Relaxed structures: I4/mmm Sr3Ti2O7(001) on Pnnm FeAs2(010)

2 cells of Sr3Ti2O7(001) on 2 of FeAs2(010), with [110] along [100]; the film is strained by +3.9% and −4.9% in the plane and +0.7% along its normal. The learned potential PET-MAD placed the film on the substrate, for up to three pairs of terminations. DFT then relaxed up to 6 Å on each side of the interface, with the rest of the substrate held and the rest of the film rigid, and the same atoms of each slab alone.

The interface (32 As, 16 Fe, 28 O, 12 Sr and 8 Ti atoms), relaxed in r2SCAN+rVV10:
96
Lattice="0 5.2411 0 -5.7271 0 0 0 0 57.6" pbc="T T F"
As -5.724 4.291 7.101
As -2.861 4.291 7.101
Fe -4.296 2.688 8.06
Fe -1.433 2.688 8.06
As -5.722 0.962 8.744
As -2.859 0.962 8.744
As -4.294 3.563 10.132
As -1.43 3.563 10.132
Fe -5.724 0.005 10.92
Fe -2.861 0.005 10.92
As -4.293 1.667 11.737
As -1.43 1.667 11.737
As -2.864 4.306 13.057
As 0 4.306 13.057
Fe -4.295 2.621 13.875
Fe -1.432 2.621 13.875
As -2.864 0.936 14.693
As 0 0.936 14.693
As -4.295 3.556 16.033
As -1.432 3.556 16.033
Fe -2.864 0 16.851
Fe 0 0 16.851
As -4.295 1.685 17.669
As -1.432 1.685 17.669
As -2.864 4.306 19.009
As 0 4.306 19.009
Fe -4.295 2.621 19.827
Fe -1.432 2.621 19.827
As -2.864 0.936 20.645
As 0 0.936 20.645
As -4.295 3.556 21.985
As -1.432 3.556 21.985
Fe -2.864 0 22.803
Fe 0 0 22.803
As -4.295 1.685 23.621
As -1.432 1.685 23.621
As -5.726 4.294 24.962
As -2.863 4.29 24.955
Fe -4.295 2.618 25.783
Fe -1.43 2.619 25.782
As -5.726 0.944 26.583
As -2.862 0.937 26.567
As -4.297 3.549 27.973
As -1.424 3.55 27.969
Fe -2.86 0.042 28.626
Fe -5.724 0.062 28.65
As -4.265 1.643 29.64
As -1.455 1.651 29.635
O -2.767 0.458 32.442
Sr -2.957 3.142 32.542
O -5.627 3.271 32.454
Sr -0.084 0.583 32.577
O -1.521 2.012 34.343
Ti -2.875 0.535 34.359
O -4.38 1.718 34.351
Ti -0.013 3.192 34.357
O -4.076 4.328 34.45
O -1.213 4.644 34.459
Sr -5.669 0.556 36.382
O -2.804 0.578 36.369
O -5.667 3.151 36.37
Sr -2.808 3.173 36.376
Ti -2.803 0.555 38.349
O -4.236 1.864 38.322
O -1.37 1.863 38.322
Ti -5.666 3.175 38.349
O -4.234 4.484 38.322
O -1.372 4.484 38.322
Sr -5.666 0.555 40.137
Sr -2.802 3.176 40.137
O -2.803 0.555 40.318
O -5.667 3.175 40.318
O -5.667 0.553 42.628
O -2.803 3.173 42.628
Sr -2.803 0.555 42.808
Sr -5.666 3.175 42.808
Ti -5.666 0.554 44.596
O -4.234 1.863 44.625
O -1.373 1.863 44.623
Ti -2.803 3.174 44.596
O -4.236 4.483 44.623
O -1.37 4.483 44.625
O -5.67 0.553 46.57
Sr -2.793 0.555 46.557
Sr -5.656 3.176 46.557
O -2.806 3.173 46.57
O -4.235 1.862 48.545
O -1.373 1.861 48.545
O -4.237 4.482 48.545
O -1.372 4.483 48.545
Ti -5.651 0.555 48.581
Ti -2.788 3.176 48.581
Sr -2.784 0.556 50.313
Sr -5.647 3.177 50.313
O -5.673 0.553 50.5
O -2.809 3.174 50.5

The strained slab of I4/mmm Sr3Ti2O7(001) alone (28 O, 12 Sr and 8 Ti atoms), relaxed in r2SCAN+rVV10:
48
Lattice="0 5.2411 0 -5.7271 0 0 0 0 32" pbc="T T F"
O -2.802 0.571 6.966
O -5.647 3.187 6.966
Sr -5.63 0.567 7.145
Sr -2.777 3.19 7.145
Ti -2.777 0.569 8.891
O -4.311 1.787 8.933
O -1.447 1.969 8.925
Ti -5.64 3.189 8.89
O -4.128 4.408 8.929
O -1.265 4.589 8.921
Sr -5.647 0.568 10.912
O -2.785 0.568 10.895
O -5.656 3.19 10.895
Sr -2.781 3.188 10.912
O -4.22 1.877 12.85
O -1.356 4.497 12.85
Ti -2.786 0.568 12.877
O -1.354 1.876 12.851
Ti -5.65 3.188 12.877
O -4.218 4.497 12.851
Sr -5.649 0.569 14.666
Sr -2.786 3.189 14.666
O -2.787 0.568 14.846
O -5.651 3.189 14.846
O -5.65 0.566 17.156
O -2.787 3.187 17.156
Sr -2.787 0.568 17.336
Sr -5.65 3.188 17.336
Ti -5.65 0.567 19.125
Ti -2.787 3.187 19.125
O -4.218 1.876 19.153
O -1.357 1.876 19.151
O -4.22 4.496 19.151
O -1.354 4.496 19.153
O -5.654 0.566 21.099
Sr -2.776 0.569 21.086
Sr -5.64 3.189 21.086
O -2.79 3.187 21.099
Ti -5.635 0.569 23.11
O -4.219 1.876 23.073
O -1.357 1.874 23.073
Ti -2.772 3.189 23.11
O -4.221 4.495 23.073
O -1.355 4.496 23.073
Sr -2.767 0.57 24.842
Sr -5.631 3.19 24.842
O -5.657 0.567 25.029
O -2.793 3.187 25.029
